Relaxed structures: P63/mmc Hf(0001) on I4/mmm Ba4Sb2O(001)

10 cells of Hf(0001) on 3 of Ba4Sb2O(001), with [1-100] along [010]; the film is strained by −1.0% and −4.7% in the plane and +1.1% along its normal. The learned potential PET-MAD placed the film on the substrate, for up to three pairs of terminations. DFT then relaxed up to 6 Å on each side of the interface, with the rest of the substrate held and the rest of the film rigid, and the same atoms of each slab alone.

The strained slab of P63/mmc Hf(0001) alone (Hf50), relaxed in r2SCAN+rVV10:
50
Lattice="5.2513 0 0 0 15.7538 0 0 0 24" pbc="T T F"
Hf 2.6 1.567 6.971
Hf 5.226 3.142 6.971
Hf 2.6 4.718 6.97
Hf 5.226 6.293 6.971
Hf 2.601 7.868 6.97
Hf 5.226 9.444 6.971
Hf 2.6 11.019 6.971
Hf 5.226 12.594 6.969
Hf 2.601 14.17 6.971
Hf 5.226 15.745 6.97
Hf 0.791 1.566 9.376
Hf 3.417 3.142 9.376
Hf 0.792 4.717 9.376
Hf 3.417 6.292 9.376
Hf 0.791 7.868 9.375
Hf 3.417 9.443 9.376
Hf 0.791 11.019 9.376
Hf 3.418 12.594 9.376
Hf 0.791 14.169 9.375
Hf 3.417 15.745 9.376
Hf 2.636 1.569 12.002
Hf 0.01 3.145 12.002
Hf 2.636 4.72 12.002
Hf 0.01 6.295 12.002
Hf 2.636 7.871 12.002
Hf 0.01 9.446 12.002
Hf 2.636 11.021 12.002
Hf 0.01 12.597 12.002
Hf 2.636 14.172 12.002
Hf 0.01 15.748 12.002
Hf 0.825 1.562 14.581
Hf 3.45 3.138 14.581
Hf 0.825 4.713 14.581
Hf 3.45 6.288 14.581
Hf 0.825 7.864 14.581
Hf 3.45 9.439 14.581
Hf 0.825 11.015 14.581
Hf 3.45 12.59 14.581
Hf 0.825 14.165 14.581
Hf 3.45 15.741 14.581
Hf 2.64 1.563 17.041
Hf 0.014 3.139 17.041
Hf 2.64 4.714 17.041
Hf 0.014 6.289 17.041
Hf 2.64 7.865 17.041
Hf 0.014 9.44 17.041
Hf 2.64 11.015 17.041
Hf 0.014 12.591 17.041
Hf 2.64 14.166 17.041
Hf 0.014 15.742 17.041
